Relaxed structures: Cu3Au(111) on Ta2C(01−12) (anti-CdI2 structure)

The metal film is strained to fit the substrate, and the learned potential PET-MAD placed it. DFT then relaxed the substrate's upper half and the film's two nearest planes, with the rest of the film rigid.

The strained film alone (24 Au and 72 Cu atoms), relaxed in r2SCAN+rVV10:
96
Lattice="9.3085 0 0 0 14.5896 0 0 0 27.562" pbc="T T F"
Cu 4.38 4.113 13.873
Cu 0.55 0.371 14.3
Cu 0.374 12.723 15.114
Au 3.045 0.178 15.198
Cu 1.561 2.346 15.155
Au 6.55 3.735 15.162
Cu 5.934 1.167 15.306
Au 2.426 4.668 15.406
Au 7.292 6.646 15.385
Cu 0.235 8.039 15.426
Au 2.559 9.623 15.392
Au 7.259 11.799 15.371
Cu 5.125 13.262 15.397
Cu 8.453 2.035 15.482
Cu 4.812 5.829 15.487
Cu 2.694 7.138 15.477
Cu 4.909 8.259 15.478
Cu 7.251 9.231 15.461
Cu 4.888 10.78 15.477
Cu 2.808 12.194 15.483
Cu 7.797 14.282 15.47
Cu 4.039 2.569 15.601
Cu 9.078 4.525 15.562
Cu 0.13 10.416 15.573
Cu 0.822 14.488 16.658
Cu 3.44 1.1 17.613
Cu 5.766 2.274 17.55
Cu 8.054 3.421 17.594
Cu 3.442 5.922 17.614
Au 1.13 7.087 17.605
Cu 5.816 7.113 17.589
Cu 8.124 8.284 17.58
Cu 3.439 8.373 17.633
Au 5.775 9.547 17.63
Cu 3.436 10.826 17.615
Cu 5.772 11.992 17.605
Au 1.13 12.105 17.586
Cu 3.429 13.295 17.609
Au 5.779 14.431 17.593
Cu 8.046 1.017 17.677
Au 1.073 2.154 17.668
Cu 3.362 3.523 17.729
Cu 1.118 4.633 17.659
Au 5.745 4.69 17.68
Cu 8.135 5.849 17.655
Cu 1.161 9.577 17.668
Cu 8.104 10.743 17.661
Cu 8.085 13.156 17.664
Cu 1.994 1.031 19.808
Cu 6.648 1.031 19.808
Au 4.321 2.247 19.808
Cu 8.975 2.247 19.808
Cu 1.994 3.463 19.808
Cu 6.648 3.463 19.808
Cu 4.321 4.679 19.808
Au 8.975 4.679 19.808
Cu 1.994 5.894 19.808
Cu 6.648 5.894 19.808
Au 4.321 7.11 19.808
Cu 8.975 7.11 19.808
Cu 1.994 8.326 19.808
Cu 6.648 8.326 19.808
Cu 4.321 9.542 19.808
Au 8.975 9.542 19.808
Cu 1.994 10.758 19.808
Cu 6.648 10.758 19.808
Au 4.321 11.973 19.808
Cu 8.975 11.973 19.808
Cu 1.994 13.189 19.808
Cu 6.648 13.189 19.808
Cu 4.321 14.405 19.808
Au 8.975 14.405 19.808
Cu 0.442 1.031 21.953
Cu 5.096 1.031 21.953
Cu 2.769 2.247 21.953
Au 7.423 2.247 21.953
Cu 0.442 3.463 21.953
Cu 5.096 3.463 21.953
Au 2.769 4.679 21.953
Cu 7.423 4.679 21.953
Cu 0.442 5.894 21.953
Cu 5.096 5.894 21.953
Cu 2.769 7.11 21.953
Au 7.423 7.11 21.953
Cu 0.442 8.326 21.953
Cu 5.096 8.326 21.953
Au 2.769 9.542 21.953
Cu 7.423 9.542 21.953
Cu 0.442 10.758 21.953
Cu 5.096 10.758 21.953
Cu 2.769 11.973 21.953
Au 7.423 11.973 21.953
Cu 0.442 13.189 21.953
Cu 5.096 13.189 21.953
Au 2.769 14.405 21.953
Cu 7.423 14.405 21.953

The substrate's slab alone (30 C and 60 Ta atoms), relaxed in r2SCAN+rVV10:
90
Lattice="9.3085 0 0 0 14.5896 0 0 0 27.562" pbc="T T F"
Ta 1.553 5.422 5.5
Ta 4.655 5.422 5.5
Ta 7.758 5.422 5.5
Ta 1.553 12.717 5.5
Ta 4.655 12.717 5.5
Ta 7.758 12.717 5.5
C 0.001 3.929 5.597
C 3.104 3.929 5.597
C 6.207 3.929 5.597
C 0.001 11.224 5.597
C 3.104 11.224 5.597
C 6.207 11.224 5.597
Ta 1.553 2.494 6.101
Ta 4.656 2.494 6.101
Ta 7.758 2.494 6.101
Ta 1.553 9.789 6.101
Ta 4.656 9.789 6.101
Ta 7.758 9.789 6.101
Ta 0.001 0.162 7.158
Ta 3.104 0.162 7.158
Ta 6.206 0.162 7.158
Ta 0.001 7.457 7.158
Ta 3.104 7.457 7.158
Ta 6.206 7.457 7.158
C 1.552 5.945 7.527
C 4.655 5.945 7.527
C 7.758 5.945 7.527
C 1.552 13.24 7.527
C 4.655 13.24 7.527
C 7.758 13.24 7.527
Ta 0.001 4.449 7.847
Ta 3.104 4.449 7.847
Ta 6.206 4.449 7.847
Ta 0.001 11.744 7.847
Ta 3.104 11.744 7.847
Ta 6.206 11.744 7.847
Ta 1.551 2.131 8.99
Ta 4.654 2.131 8.99
Ta 7.757 2.131 8.99
Ta 1.551 9.426 8.99
Ta 4.654 9.426 8.99
Ta 7.757 9.426 8.99
C 0 0.624 9.308
C 3.103 0.624 9.308
C 6.206 0.624 9.308
C 0 7.919 9.308
C 3.103 7.919 9.308
C 6.206 7.919 9.308
Ta 1.552 6.417 9.619
Ta 4.655 6.417 9.619
Ta 7.757 6.417 9.619
Ta 1.552 13.712 9.619
Ta 4.655 13.712 9.619
Ta 7.757 13.712 9.619
Ta 0 4.098 10.765
Ta 3.103 4.098 10.765
Ta 6.206 4.098 10.765
Ta 0 11.393 10.765
Ta 3.103 11.393 10.765
Ta 6.206 11.393 10.765
C 1.551 2.602 11.085
C 4.654 2.602 11.085
C 7.757 2.602 11.085
C 1.551 9.897 11.085
C 4.654 9.897 11.085
C 7.757 9.897 11.085
Ta 0 1.089 11.456
Ta 3.103 1.089 11.456
Ta 6.206 1.089 11.456
Ta 0 8.383 11.456
Ta 3.103 8.383 11.456
Ta 6.206 8.383 11.456
Ta 1.551 6.051 12.512
Ta 4.654 6.051 12.512
Ta 7.757 6.051 12.512
Ta 1.551 13.346 12.512
Ta 4.654 13.346 12.512
Ta 7.757 13.346 12.512
C 0 4.617 13.013
C 3.102 4.617 13.013
C 6.205 4.617 13.013
C 0 11.912 13.013
C 3.102 11.912 13.013
C 6.205 11.912 13.013
Ta 1.551 3.125 13.11
Ta 4.654 3.125 13.11
Ta 7.757 3.125 13.11
Ta 1.551 10.42 13.11
Ta 4.654 10.42 13.11
Ta 7.757 10.42 13.11

The strained film alone (24 Au and 72 Cu atoms), relaxed in r2SCAN+rVV10:
96
Lattice="9.3085 0 0 0 14.5896 0 0 0 27.562" pbc="T T F"
Au 7.708 2.186 15.179
Au 3.054 4.618 15.179
Au 7.708 7.049 15.179
Au 3.054 9.481 15.179
Au 7.708 11.912 15.179
Au 3.054 14.344 15.179
Cu 0.718 0.96 15.282
Cu 5.371 0.984 15.282
Cu 3.129 2.186 15.29
Cu 0.717 3.416 15.282
Cu 5.372 3.391 15.282
Cu 7.784 4.618 15.29
Cu 0.718 5.823 15.282
Cu 5.371 5.847 15.282
Cu 3.129 7.05 15.29
Cu 0.717 8.279 15.282
Cu 5.372 8.254 15.282
Cu 7.784 9.481 15.29
Cu 0.718 10.686 15.282
Cu 5.371 10.71 15.282
Cu 3.129 11.913 15.29
Cu 0.717 13.142 15.282
Cu 5.372 13.118 15.282
Cu 7.784 14.344 15.29
Cu 3.931 0.971 17.436
Cu 8.585 0.978 17.435
Cu 6.274 2.191 17.412
Cu 3.931 3.41 17.435
Cu 8.585 3.402 17.436
Cu 1.619 4.622 17.412
Cu 3.931 5.834 17.436
Cu 8.585 5.842 17.435
Cu 6.274 7.054 17.412
Cu 3.931 8.273 17.435
Cu 8.585 8.266 17.436
Cu 1.619 9.485 17.412
Cu 3.931 10.697 17.436
Cu 8.585 10.705 17.435
Cu 6.274 11.917 17.412
Cu 3.931 13.136 17.435
Cu 8.585 13.129 17.436
Cu 1.619 14.349 17.412
Au 1.607 2.191 17.453
Au 6.261 4.622 17.453
Au 1.607 7.054 17.453
Au 6.261 9.486 17.453
Au 1.607 11.917 17.453
Au 6.261 14.349 17.453
Cu 2.503 0.979 19.607
Cu 7.157 0.979 19.607
Cu 0.176 2.195 19.607
Au 4.83 2.195 19.607
Cu 2.503 3.411 19.607
Cu 7.157 3.411 19.607
Au 0.176 4.627 19.607
Cu 4.83 4.627 19.607
Cu 2.503 5.843 19.607
Cu 7.157 5.843 19.607
Cu 0.176 7.058 19.607
Au 4.83 7.058 19.607
Cu 2.503 8.274 19.607
Cu 7.157 8.274 19.607
Au 0.176 9.49 19.607
Cu 4.83 9.49 19.607
Cu 2.503 10.706 19.607
Cu 7.157 10.706 19.607
Cu 0.176 11.921 19.607
Au 4.83 11.921 19.607
Cu 2.503 13.137 19.607
Cu 7.157 13.137 19.607
Au 0.176 14.353 19.607
Cu 4.83 14.353 19.607
Cu 0.951 0.979 21.753
Cu 5.606 0.979 21.753
Cu 3.279 2.195 21.753
Au 7.933 2.195 21.753
Cu 0.951 3.411 21.753
Cu 5.606 3.411 21.753
Au 3.279 4.627 21.753
Cu 7.933 4.627 21.753
Cu 0.951 5.843 21.753
Cu 5.606 5.843 21.753
Cu 3.279 7.058 21.753
Au 7.933 7.058 21.753
Cu 0.951 8.274 21.753
Cu 5.606 8.274 21.753
Au 3.279 9.49 21.753
Cu 7.933 9.49 21.753
Cu 0.951 10.706 21.753
Cu 5.606 10.706 21.753
Cu 3.279 11.921 21.753
Au 7.933 11.921 21.753
Cu 0.951 13.137 21.753
Cu 5.606 13.137 21.753
Au 3.279 14.353 21.753
Cu 7.933 14.353 21.753
